Relaxed structures from a DFT study of cyclo[C(CH2CH3)(SiI)CHCHCHCH] adsorbed on Ni/Si-terminated NiSi(111)

They can include metastable forms and reference structures, such as a clean host or a free molecule. Learned potentials proposed many of the starting structures, and made any amorphous part.

A slab (C7H9INi42Si49), relaxed in rev-vdW-DF2 with the first 51 atoms held:
108
Lattice="12.2077 0 0 -3.6401 9.4845 0 0 0 27.5" pbc="T T F"
Si 10.925 0.632 6
Si 5.643 3.794 6
Si 0.36 6.955 6
Ni 10.224 2.833 6.214
Ni 4.942 5.995 6.214
Ni -0.341 9.156 6.214
Si 5.426 0.475 6.349
Si 0.144 3.637 6.349
Si 7.069 6.798 6.349
Si 1.746 1.488 6.425
Si 8.671 4.65 6.425
Si 3.389 7.811 6.425
Ni 3.874 2.291 6.56
Ni -1.409 5.453 6.56
Ni 5.516 8.614 6.56
Si 8.455 1.331 6.774
Si 3.172 4.492 6.774
Si -2.11 7.654 6.774
Ni 6.365 2.25 7.511
Ni 1.083 5.412 7.511
Ni 8.008 8.573 7.511
Ni -0.119 1.743 7.78
Ni 6.806 4.905 7.78
Ni 1.523 8.066 7.78
Si 9.998 2.662 8.517
Si 4.716 5.824 8.517
Si -0.567 8.985 8.517
Ni 2.372 1.702 8.731
Ni 9.297 4.863 8.731
Ni 4.015 8.025 8.731
Si 6.102 0.357 8.942
Si 4.499 2.505 8.866
Si 0.82 3.518 8.942
Si -0.783 5.667 8.866
Si 7.745 6.68 8.942
Si 6.142 8.828 8.866
Ni 8.229 1.16 9.077
Ni 2.947 4.321 9.077
Ni -2.336 7.483 9.077
Si 0.603 0.2 9.291
Si 7.528 3.361 9.291
Si 2.246 6.522 9.291
Ni 10.721 1.119 10.028
Ni 5.438 4.28 10.028
Ni 0.156 7.441 10.028
Ni 4.236 0.612 10.296
Ni -1.046 3.773 10.296
Ni 5.879 6.934 10.296
Si 2.147 1.531 11.033
Si 9.072 4.692 11.033
Si 3.789 7.854 11.033
Ni 6.723 0.567 11.202
Ni 1.439 3.735 11.245
Ni 8.357 6.878 11.26
Si 8.843 1.368 11.39
Si 3.59 4.528 11.433
Si -1.702 7.675 11.419
Si 6.807 8.704 11.41
Si 5.184 2.369 11.507
Si -0.117 5.541 11.488
Ni 0.388 0.001 11.575
Ni 7.319 3.189 11.584
Ni 2.02 6.336 11.59
Si -0.296 2.228 11.81
Si 6.553 5.389 11.795
Si 1.336 8.557 11.79
Ni -0.76 9.479 12.534
Ni 9.741 3.128 12.592
Ni 4.442 6.321 12.622
Ni 4.949 8.914 12.784
Ni 3.291 2.632 12.862
Ni -2.039 5.787 12.855
Si 6.584 0.289 13.586
Si 1.229 3.483 13.631
Si 8.119 6.553 13.625
Ni 7.457 8.845 13.629
Ni 5.836 2.605 13.72
Ni 0.396 5.701 13.728
Si 1 0.088 13.902
Si 9.553 1.166 13.881
Ni 6.316 5.156 14.003
Si 2.521 6.423 13.969
Si -1.09 7.581 14.026
Ni 1.111 8.233 13.98
Ni -0.452 1.871 14.061
Si 7.967 3.627 14.086
Si 4.184 4.396 14.055
Si 4.278 0.98 14.211
Si -1.183 4.135 14.276
Si 5.748 7.387 14.401
C 8.926 1.539 15.671
C 8.856 3.085 15.759
Si 7.009 8.836 15.835
H 7.983 1.037 15.922
C 10.339 3.511 15.948
C 11.145 2.182 16.033
C 10.146 1.115 16.518
H -0.136 2.254 16.62
H 8.231 3.435 16.598
H 10.465 4.192 16.805
I 8.603 7.696 17.39
C 9.912 1.158 18.036
H 7.83 0.487 18.111
H 9.667 2.199 18.318
H 5.379 8.658 18.255
C 8.811 0.22 18.531
H 10.863 0.918 18.541
H 8.728 0.261 19.626

A slab (C7H9INi42Si49), relaxed in rev-vdW-DF2 with the first 51 atoms held:
108
Lattice="12.2077 0 0 -3.6401 9.4845 0 0 0 27.5" pbc="T T F"
Si 10.925 0.632 6
Si 5.643 3.794 6
Si 0.36 6.955 6
Ni 10.224 2.833 6.214
Ni 4.942 5.995 6.214
Ni -0.341 9.156 6.214
Si 5.426 0.475 6.349
Si 0.144 3.637 6.349
Si 7.069 6.798 6.349
Si 1.746 1.488 6.425
Si 8.671 4.65 6.425
Si 3.389 7.811 6.425
Ni 3.874 2.291 6.56
Ni -1.409 5.453 6.56
Ni 5.516 8.614 6.56
Si 8.455 1.331 6.774
Si 3.172 4.492 6.774
Si -2.11 7.654 6.774
Ni 6.365 2.25 7.511
Ni 1.083 5.412 7.511
Ni 8.008 8.573 7.511
Ni -0.119 1.743 7.78
Ni 6.806 4.905 7.78
Ni 1.523 8.066 7.78
Si 9.998 2.662 8.517
Si 4.716 5.824 8.517
Si -0.567 8.985 8.517
Ni 2.372 1.702 8.731
Ni 9.297 4.863 8.731
Ni 4.015 8.025 8.731
Si 6.102 0.357 8.942
Si 4.499 2.505 8.866
Si 0.82 3.518 8.942
Si -0.783 5.667 8.866
Si 7.745 6.68 8.942
Si 6.142 8.828 8.866
Ni 8.229 1.16 9.077
Ni 2.947 4.321 9.077
Ni -2.336 7.483 9.077
Si 0.603 0.2 9.291
Si 7.528 3.361 9.291
Si 2.246 6.522 9.291
Ni 10.721 1.119 10.028
Ni 5.438 4.28 10.028
Ni 0.156 7.441 10.028
Ni 4.236 0.612 10.296
Ni -1.046 3.773 10.296
Ni 5.879 6.934 10.296
Si 2.147 1.531 11.033
Si 9.072 4.692 11.033
Si 3.789 7.854 11.033
Ni 6.729 0.554 11.237
Ni 8.365 6.893 11.243
Si 8.871 1.34 11.423
Si 5.196 2.376 11.394
Ni 1.408 3.724 11.351
Si 3.546 4.508 11.405
Si -1.705 7.656 11.403
Si -0.081 5.554 11.475
Si 6.814 8.695 11.47
Ni 7.334 3.166 11.559
Ni 2.054 6.345 11.588
Ni -3.259 9.483 11.592
Si -0.314 2.192 11.751
Si 6.647 5.384 11.796
Si 1.301 8.552 11.777
Ni -0.82 9.442 12.528
Ni 9.791 3.126 12.556
Ni 4.469 6.26 12.593
Ni 3.339 2.56 12.774
Ni 4.908 8.916 12.833
Ni -1.964 5.792 12.852
Si 6.533 0.249 13.606
Ni 5.795 2.46 13.584
Si 8.179 6.593 13.645
Ni 0.595 5.83 13.736
Ni 7.341 8.819 13.706
Ni -0.526 1.799 13.941
Si 7.896 3.18 13.928
Si 4.34 4.278 13.938
Si 9.475 1.197 14.04
Si -0.886 4.086 13.984
Ni 6.484 4.998 14.026
Si 2.725 6.853 14.024
Ni 1.027 8.325 13.959
Si -2.734 9.477 13.961
Si 1.497 2.848 14.052
Si -1.102 7.572 14.05
Si 4.174 1 14.264
Si 5.768 7.265 14.252
Si 1.426 4.72 15.488
C 4.129 4.49 15.833
C 5.42 5.299 15.853
C 3.432 6.743 15.861
C 4.978 6.769 15.922
H 4.211 3.472 16.244
C 3.016 5.357 16.418
H 2.967 7.575 16.414
H 6.202 4.986 16.558
H 5.376 7.313 16.794
I -0.618 4.398 17.056
C 2.95 5.346 17.956
H 2.123 3.328 18.181
H 2.063 5.921 18.272
H 3.826 5.904 18.337
H 3.879 3.427 18.442
C 2.927 3.958 18.594
H 2.762 4.034 19.679

A slab (C7H9INi42Si49), relaxed in rev-vdW-DF2 with the first 51 atoms held:
108
Lattice="12.2077 0 0 -3.6401 9.4845 0 0 0 27.5" pbc="T T F"
Si 10.925 0.632 6
Si 5.643 3.794 6
Si 0.36 6.955 6
Ni 10.224 2.833 6.214
Ni 4.942 5.995 6.214
Ni -0.341 9.156 6.214
Si 5.426 0.475 6.349
Si 0.144 3.637 6.349
Si 7.069 6.798 6.349
Si 1.746 1.488 6.425
Si 8.671 4.65 6.425
Si 3.389 7.811 6.425
Ni 3.874 2.291 6.56
Ni -1.409 5.453 6.56
Ni 5.516 8.614 6.56
Si 8.455 1.331 6.774
Si 3.172 4.492 6.774
Si -2.11 7.654 6.774
Ni 6.365 2.25 7.511
Ni 1.083 5.412 7.511
Ni 8.008 8.573 7.511
Ni -0.119 1.743 7.78
Ni 6.806 4.905 7.78
Ni 1.523 8.066 7.78
Si 9.998 2.662 8.517
Si 4.716 5.824 8.517
Si -0.567 8.985 8.517
Ni 2.372 1.702 8.731
Ni 9.297 4.863 8.731
Ni 4.015 8.025 8.731
Si 6.102 0.357 8.942
Si 4.499 2.505 8.866
Si 0.82 3.518 8.942
Si -0.783 5.667 8.866
Si 7.745 6.68 8.942
Si 6.142 8.828 8.866
Ni 8.229 1.16 9.077
Ni 2.947 4.321 9.077
Ni -2.336 7.483 9.077
Si 0.603 0.2 9.291
Si 7.528 3.361 9.291
Si 2.246 6.522 9.291
Ni 10.721 1.119 10.028
Ni 5.438 4.28 10.028
Ni 0.156 7.441 10.028
Ni 4.236 0.612 10.296
Ni -1.046 3.773 10.296
Ni 5.879 6.934 10.296
Si 2.147 1.531 11.033
Si 9.072 4.692 11.033
Si 3.789 7.854 11.033
Ni 6.727 0.546 11.205
Ni 8.348 6.886 11.25
Ni 1.428 3.753 11.323
Si 8.856 1.33 11.419
Si 5.166 2.373 11.444
Si 3.565 4.543 11.418
Si -0.11 5.572 11.413
Si -1.711 7.643 11.398
Si 6.809 8.702 11.466
Ni 0.393 -0.001 11.579
Ni 7.302 3.15 11.565
Ni 2.068 6.369 11.598
Si -0.322 2.214 11.789
Si 6.636 5.366 11.794
Si 1.305 8.549 11.797
Ni 9.775 3.119 12.521
Ni -0.783 9.429 12.531
Ni 4.529 6.294 12.606
Ni 3.329 2.58 12.852
Ni -1.96 5.746 12.858
Ni 4.914 8.895 12.905
Si 6.545 0.403 13.535
Ni 0.631 5.433 13.574
Si 8.222 6.513 13.629
Ni 5.705 2.499 13.693
Si 1.311 3.255 13.683
Ni 7.418 8.845 13.661
Si 0.963 0.096 13.949
Si 7.869 3.16 13.917
Ni -0.503 1.841 13.996
Si 4.207 4.404 13.992
Ni 6.427 4.961 14.031
Si 3.245 7.515 14.05
Si -1.168 7.564 13.998
Ni 1.047 8.091 14.026
Si 9.521 1.233 14.05
Si -1.061 4.055 14.207
Si 4.158 0.874 14.274
Si 5.989 7.251 14.267
Si 1.219 6.213 15.522
C 3.831 4.802 15.813
C 5.298 5.284 15.865
C 3.751 7.181 15.896
C 5.24 6.813 15.96
H 3.667 3.828 16.299
C 2.965 5.943 16.387
H 3.497 8.096 16.458
H 5.966 4.772 16.568
H 5.782 7.224 16.826
I -0.628 6.239 17.276
C 2.932 5.879 17.93
H 1.557 4.177 18.066
H 3.948 6.117 18.297
H 2.279 6.686 18.302
H 3.256 3.761 18.383
C 2.491 4.539 18.522
H 2.315 4.636 19.603

A slab (C7H9INi42Si49), relaxed in rev-vdW-DF2 with the first 51 atoms held:
108
Lattice="12.2077 0 0 -3.6401 9.4845 0 0 0 27.5" pbc="T T F"
Si 10.925 0.632 6
Si 5.643 3.794 6
Si 0.36 6.955 6
Ni 10.224 2.833 6.214
Ni 4.942 5.995 6.214
Ni -0.341 9.156 6.214
Si 5.426 0.475 6.349
Si 0.144 3.637 6.349
Si 7.069 6.798 6.349
Si 1.746 1.488 6.425
Si 8.671 4.65 6.425
Si 3.389 7.811 6.425
Ni 3.874 2.291 6.56
Ni -1.409 5.453 6.56
Ni 5.516 8.614 6.56
Si 8.455 1.331 6.774
Si 3.172 4.492 6.774
Si -2.11 7.654 6.774
Ni 6.365 2.25 7.511
Ni 1.083 5.412 7.511
Ni 8.008 8.573 7.511
Ni -0.119 1.743 7.78
Ni 6.806 4.905 7.78
Ni 1.523 8.066 7.78
Si 9.998 2.662 8.517
Si 4.716 5.824 8.517
Si -0.567 8.985 8.517
Ni 2.372 1.702 8.731
Ni 9.297 4.863 8.731
Ni 4.015 8.025 8.731
Si 6.102 0.357 8.942
Si 4.499 2.505 8.866
Si 0.82 3.518 8.942
Si -0.783 5.667 8.866
Si 7.745 6.68 8.942
Si 6.142 8.828 8.866
Ni 8.229 1.16 9.077
Ni 2.947 4.321 9.077
Ni -2.336 7.483 9.077
Si 0.603 0.2 9.291
Si 7.528 3.361 9.291
Si 2.246 6.522 9.291
Ni 10.721 1.119 10.028
Ni 5.438 4.28 10.028
Ni 0.156 7.441 10.028
Ni 4.236 0.612 10.296
Ni -1.046 3.773 10.296
Ni 5.879 6.934 10.296
Si 2.147 1.531 11.033
Si 9.072 4.692 11.033
Si 3.789 7.854 11.033
Ni 6.735 0.567 11.214
Ni 1.453 3.734 11.185
Ni 8.361 6.879 11.258
Si 8.862 1.359 11.437
Si 3.585 4.503 11.412
Si -1.716 7.667 11.419
Si 6.811 8.7 11.449
Si 5.188 2.369 11.462
Si -0.106 5.543 11.467
Ni 0.387 0.046 11.627
Ni 7.328 3.176 11.595
Ni 2.027 6.328 11.577
Si -0.311 2.256 11.747
Si 6.579 5.389 11.778
Si 1.353 8.554 11.788
Ni 4.462 6.298 12.537
Ni -0.763 9.437 12.53
Ni 9.73 3.099 12.692
Ni 3.293 2.601 12.814
Ni -2.003 5.753 12.854
Ni 4.964 8.949 12.862
Si 6.584 0.297 13.61
Si 1.294 3.467 13.554
Ni 5.75 2.549 13.661
Ni 0.454 5.664 13.691
Si 8.156 6.49 13.653
Ni 7.407 8.725 13.658
Ni -0.268 1.641 13.888
Si 4.157 4.376 14.045
Ni 6.306 5.073 13.95
Si 2.583 6.375 13.95
Si -0.998 7.496 14.033
Ni 1.166 8.183 13.974
Si -2.653 9.257 13.968
Si 9.689 1.115 14.094
Si 7.866 3.465 14.074
Si 4.244 0.92 14.191
Si 5.792 7.259 14.242
Si -1.091 4.095 14.272
C 9.04 1.52 15.889
Si -0.569 2.523 15.917
C 8.081 2.736 15.889
H 7.029 2.435 16.059
H 8.505 0.609 16.209
C 10.146 1.861 16.943
C 8.549 3.611 16.998
H 7.298 9.353 17.211
H 8.044 4.54 17.266
I 1.36 3.17 17.36
C 9.628 3.098 17.618
C 10.553 0.687 17.847
H 4.942 9.248 18.145
H 11.396 1.005 18.483
H 10.139 3.549 18.471
C 9.419 0.169 18.734
H 9.019 0.969 19.374
H 6.141 8.845 19.386

A slab (C7H9INi42Si49), relaxed in rev-vdW-DF2 with the first 51 atoms held:
108
Lattice="12.2077 0 0 -3.6401 9.4845 0 0 0 27.5" pbc="T T F"
Si 10.925 0.632 6
Si 5.643 3.794 6
Si 0.36 6.955 6
Ni 10.224 2.833 6.214
Ni 4.942 5.995 6.214
Ni -0.341 9.156 6.214
Si 5.426 0.475 6.349
Si 0.144 3.637 6.349
Si 7.069 6.798 6.349
Si 1.746 1.488 6.425
Si 8.671 4.65 6.425
Si 3.389 7.811 6.425
Ni 3.874 2.291 6.56
Ni -1.409 5.453 6.56
Ni 5.516 8.614 6.56
Si 8.455 1.331 6.774
Si 3.172 4.492 6.774
Si -2.11 7.654 6.774
Ni 6.365 2.25 7.511
Ni 1.083 5.412 7.511
Ni 8.008 8.573 7.511
Ni -0.119 1.743 7.78
Ni 6.806 4.905 7.78
Ni 1.523 8.066 7.78
Si 9.998 2.662 8.517
Si 4.716 5.824 8.517
Si -0.567 8.985 8.517
Ni 2.372 1.702 8.731
Ni 9.297 4.863 8.731
Ni 4.015 8.025 8.731
Si 6.102 0.357 8.942
Si 4.499 2.505 8.866
Si 0.82 3.518 8.942
Si -0.783 5.667 8.866
Si 7.745 6.68 8.942
Si 6.142 8.828 8.866
Ni 8.229 1.16 9.077
Ni 2.947 4.321 9.077
Ni -2.336 7.483 9.077
Si 0.603 0.2 9.291
Si 7.528 3.361 9.291
Si 2.246 6.522 9.291
Ni 10.721 1.119 10.028
Ni 5.438 4.28 10.028
Ni 0.156 7.441 10.028
Ni 4.236 0.612 10.296
Ni -1.046 3.773 10.296
Ni 5.879 6.934 10.296
Si 2.147 1.531 11.033
Si 9.072 4.692 11.033
Si 3.789 7.854 11.033
Ni 6.726 0.561 11.248
Ni 1.437 3.729 11.214
Ni 8.371 6.899 11.213
Si 8.866 1.385 11.399
Si 5.173 2.383 11.416
Si 3.558 4.521 11.405
Si -1.7 7.668 11.411
Si -0.092 5.526 11.517
Si 6.823 8.707 11.461
Ni 0.382 0.012 11.583
Ni 7.321 3.193 11.638
Ni 2.034 6.352 11.581
Si -0.314 2.237 11.796
Si 6.629 5.405 11.786
Si 1.289 8.552 11.792
Ni -0.82 9.46 12.549
Ni 9.789 3.16 12.581
Ni 4.433 6.273 12.605
Ni 3.301 2.581 12.807
Ni 4.914 8.954 12.795
Ni -1.98 5.792 12.859
Si 6.534 0.204 13.624
Ni 5.783 2.465 13.643
Si 1.315 3.476 13.614
Si 8.178 6.681 13.593
Ni 7.342 8.869 13.702
Ni 0.55 5.742 13.75
Si 0.913 0.076 13.954
Si 9.5 1.225 14.004
Ni -0.502 1.897 13.982
Si 4.313 4.278 13.953
Ni 6.501 5.084 14.005
Si -1.085 7.571 14.043
Ni 1.08 8.26 13.989
Si 7.948 3.231 14.056
Si -1.015 4.126 14.234
Si 2.679 6.661 14.155
Si 5.729 7.331 14.219
Si 4.146 0.967 14.27
Si 6.251 2.974 15.765
C 3.917 4.67 15.803
C 3.666 6.21 15.823
C 5.085 6.83 15.926
C 6.053 5.63 15.991
H 3.073 4.082 16.197
H 7.011 5.846 16.479
C 5.261 4.451 16.559
H 3.038 6.528 16.672
H 5.173 7.569 16.736
I 6.778 1.093 17.385
C 5.082 4.449 18.087
H 4.335 5.221 18.347
H 4.637 3.482 18.384
H 7.165 4.008 18.599
H 6.731 5.727 18.736
C 6.361 4.702 18.885
H 6.177 4.569 19.96
